Relaxed surfaces of Ga5Bi2 (R-3m)

Miller indices refer to the conventional cell with roughly a = 3.3 Å, c = 49.9 Å. A slab's termination, or an adsorbate's site, needn't be the most stable one. Unless it was free, the lattice is the bulk crystal's, which may come from another functional.

A (0001) slab (2 Bi and 5 Ga atoms), relaxed in r2SCAN+D4:
7
Lattice="3.4634 0 0 -1.7317 2.9994 0 0 0 26.1107" pbc="T T F"
Bi 0 0 7.219
Ga 0 2 9.475
Ga 1.732 1 11.272
Ga 0 0 13.055
Ga 0 2 14.839
Ga 1.732 1 16.636
Bi 0 0 18.892
